Relaxed surfaces of Ga3InZn14O20 (P2/m)

Miller indices refer to the conventional cell with roughly a = 5.6 Å, b = 3.2 Å, c = 24.5 Å, beta = 94.2°. A slab's termination, or an adsorbate's site, needn't be the most stable one. Unless it was free, the lattice is the bulk crystal's, which may come from another functional.

A (210) slab (15 Ga, 5 In, 100 O and 70 Zn atoms), relaxed in r2SCAN with the first 73 atoms held:
190
Lattice="8.5341 0 0 -1.1239 24.4355 0 0 0 25.2858" pbc="T T F"
Zn 7.939 8.144 10.631
O 6.12 3.526 10.749
Zn 3.149 21.352 10.729
O 7.935 10.97 10.776
Zn 6.122 5.478 10.855
O 3.211 23.295 10.903
O 6.102 8.816 11.009
Zn -0.551 13.536 10.968
Ga 6.123 10.777 11.137
O -0.533 15.514 11.093
O 6.143 12.992 11.278
Zn -0.509 18.698 11.29
O 2.53 0.863 11.389
Zn 2.473 2.833 11.427
O -0.513 20.675 11.391
Zn 6.176 16.1 11.481
O 2.46 6.041 11.583
O 6.184 18.058 11.594
In -0.507 24.268 11.588
Zn 2.467 8 11.695
Zn 6.171 21.267 11.749
O 0.622 3.425 11.785
O 6.114 23.237 11.788
Zn 0.619 5.401 11.886
O 2.501 11.107 11.899
Ga 2.521 13.323 12.04
O 0.643 8.586 12.083
Zn 0.66 10.563 12.208
O 2.542 15.283 12.168
O 5.433 0.804 12.273
Zn 2.522 18.621 12.322
Zn 5.494 2.748 12.447
O 0.709 13.13 12.4
O 2.523 20.573 12.427
Zn 0.705 15.956 12.545
O 5.505 6.062 12.636
Ga 2.543 24.212 12.643
Zn 5.505 8.032 12.741
O 0.705 17.926 12.65
Zn 0.716 21.24 12.839
O 3.687 3.414 12.859
O 5.501 10.858 12.885
Zn 3.688 5.367 12.964
O 0.777 23.184 13.013
O 3.668 8.704 13.118
Zn 5.55 13.424 13.078
Ga 3.689 10.665 13.246
O 5.567 15.402 13.203
O 3.709 12.88 13.387
Zn 5.591 18.586 13.4
O 0.096 0.751 13.498
Zn 0.039 2.721 13.537
O 5.588 20.563 13.5
Zn 3.743 15.988 13.59
O 0.026 5.929 13.692
O 3.75 17.946 13.703
In 5.593 24.156 13.698
Zn 0.034 7.888 13.805
O 6.723 3.313 13.895
Zn 3.737 21.155 13.858
O 3.68 23.125 13.897
Zn 6.719 5.29 13.996
O 0.067 10.995 14.008
Ga 0.087 13.211 14.149
O 6.743 8.474 14.192
Zn 6.761 10.452 14.317
O 0.108 15.171 14.277
O 2.999 0.692 14.382
Zn 0.088 18.509 14.431
O 6.81 13.018 14.51
O 0.09 20.462 14.536
Zn 3.061 2.636 14.557
Zn 6.805 15.844 14.654
O 7.55 0.952 7.256
O 7.316 6.465 7.386
In 4.541 24.383 7.366
Zn 7.21 2.781 7.5
O 7.453 11.554 7.504
O 5.572 3.657 7.619
Zn 7.104 8.296 7.692
O 5.458 9.146 7.819
O 7.381 15.253 7.805
Zn 5.796 5.504 7.898
Ga 7.203 13.417 7.897
Zn 5.608 11.042 7.991
O 5.38 13.15 8.116
O 7.42 20.721 8.235
O 1.696 1.026 8.295
O 1.864 6.302 8.424
Zn 7.225 18.877 8.408
Zn 5.84 16.123 8.464
O 5.592 17.977 8.46
Zn 1.736 2.884 8.56
O 0.013 3.675 8.588
Zn 0.072 5.686 8.602
O 1.85 11.416 8.63
Ga -0.004 0.166 8.668
Zn 1.7 8.134 8.748
O 0.012 9.052 8.811
Zn 1.879 13.405 8.845
Ga 0.063 11.051 8.939
O 1.919 15.325 8.875
Zn 5.899 21.519 8.934
O 5.706 23.399 8.934
O -0.034 13.14 9.2
Zn 0.148 15.96 9.215
O 4.964 0.938 9.256
Zn 4.902 2.928 9.296
O 1.958 20.716 9.347
O 0.098 17.999 9.425
O 4.918 6.261 9.455
Zn 4.874 8.296 9.477
Zn 1.814 18.859 9.479
In 1.935 24.417 9.522
Zn 0.17 21.34 9.564
O 3.092 3.579 9.678
Zn 3.078 5.609 9.735
O 0.027 23.329 9.66
O 4.902 11.191 9.833
Ga 4.942 13.367 9.907
O 3.034 8.759 9.954
Zn 3.008 10.769 10.019
O 4.996 15.344 10.029
Zn 4.904 18.627 10.165
O 7.836 0.993 10.268
O 3.158 13.264 10.326
Zn 3.077 15.896 10.307
O 4.945 20.621 10.326
Zn 7.919 2.957 10.383
O 7.949 6.157 10.485
O 3.111 17.917 10.53
Ga 4.946 24.322 10.61
O 3.098 6.077 14.745
O 6.794 17.822 14.791
Ga 0.135 24.077 14.796
Zn 6.83 21.031 14.933
O 1.258 3.362 14.962
Zn 3.127 8.087 14.98
O 3.054 10.722 14.959
O 6.867 22.975 14.985
Zn 1.312 5.335 15.129
O 1.213 8.651 15.254
Zn 3.203 13.226 15.268
O 3.179 15.225 15.332
Ga 1.269 10.622 15.378
O 1.312 12.787 15.448
O 6.127 0.663 15.588
Zn 3.13 18.41 15.564
O 3.162 20.406 15.615
Zn 6.031 2.616 15.737
Zn 4.411 5.148 15.803
Zn 1.341 15.712 15.808
O 1.293 17.726 15.834
In 3.102 23.977 15.782
O 4.258 3.303 15.914
O 6.126 6.006 15.854
O 1.272 23.013 15.917
Zn 1.34 21.106 15.983
Zn 6.066 8.024 16.074
O 6.243 10.848 16.084
O 0.415 0.555 16.29
Ga 6.146 12.94 16.347
Zn 0.309 2.388 16.365
O 4.293 8.668 16.402
Zn 4.333 10.584 16.437
O 6.195 14.923 16.47
Zn 4.521 15.863 16.531
Ga 6.263 23.869 16.63
O 4.359 12.564 16.652
Zn 6.135 18.349 16.69
O 6.24 20.321 16.716
Zn 4.528 21.148 16.739
O 0.624 6.026 16.814
Zn 0.369 7.871 16.823
O 4.356 17.684 16.847
Zn 7.54 5.101 16.867
O 7.333 3.275 17.015
O 4.487 22.988 16.973
O 0.829 10.841 17.17
Zn 0.607 12.934 17.291
Ga 7.538 10.573 17.394
O 0.749 14.823 17.447
Zn 0.371 18.521 17.37
O 7.362 8.74 17.48
Zn 7.644 15.685 17.582
O 0.614 20.345 17.621
O 7.291 12.433 17.78
Zn -0.899 21.386 17.788
O 7.42 17.503 17.868
O 6.918 23.001 18.108
